Relaxed surfaces of Hf11N12 (R-3m)

Miller indices refer to the conventional cell with roughly a = 3.2 Å, c = 89.9 Å. A slab's termination, or an adsorbate's site, needn't be the most stable one. Unless it was free, the lattice is the bulk crystal's, which may come from another functional.

A (0001) slab (Hf11N12), relaxed in r2SCAN:
23
Lattice="3.2286 0 0 -1.6143 2.7961 0 0 0 43.257" pbc="T T F"
N 0 0 7.425
Hf 1.614 0.932 8.174
N 0 1.864 9.834
Hf 0 0 11.054
N 0 1.864 12.518
Hf 1.614 0.932 13.704
N 0 0 15.014
Hf 0 1.864 16.392
N 0 0 17.791
Hf 1.614 0.932 19.009
N 0 1.864 20.309
Hf 0 0 21.628
N 1.614 0.932 22.948
Hf 0 1.864 24.248
N 0 0 25.466
Hf 1.614 0.932 26.864
N 0 0 28.243
Hf 0 1.864 29.553
N 1.614 0.932 30.739
Hf 0 0 32.203
N 1.614 0.932 33.423
Hf 0 1.864 35.083
N 0 0 35.832
